Relaxed crystal structures

LiBaCu4V3O13 (P21/m), relaxed in r2SCAN+U:
{"group": "P2_1/m", "cell": {"a": 8.193, "b": 6.072, "c": 10.789, "beta": 98.33}, "sites": [["Ba", "2e", 0.0199, 0.25, 0.3942], ["Cu", "2e", 0.114, 0.25, 0.1004], ["Cu", "2e", 0.3579, 0.25, 0.9354], ["Cu", "4f", 0.4015, 0.0039, 0.2325], ["Li", "2e", 0.3089, 0.25, 0.639], ["V", "2e", 0.6345, 0.25, 0.5012], ["V", "2e", 0.6826, 0.25, 0.1177], ["V", "2e", 0.9678, 0.25, 0.7864], ["O", "2e", 0.0612, 0.25, 0.6596], ["O", "2e", 0.1169, 0.25, 0.9181], ["O", "2e", 0.3491, 0.25, 0.1178], ["O", "2e", 0.4703, 0.25, 0.3882], ["O", "2e", 0.5612, 0.25, 0.6557], ["O", "2e", 0.5949, 0.25, 0.9632], ["O", "2e", 0.8882, 0.25, 0.1219], ["O", "4f", 0.1548, 0.5166, 0.222], ["O", "4f", 0.2448, 0.5298, 0.5193], ["O", "4f", 0.3656, 0.51, 0.8058]]}
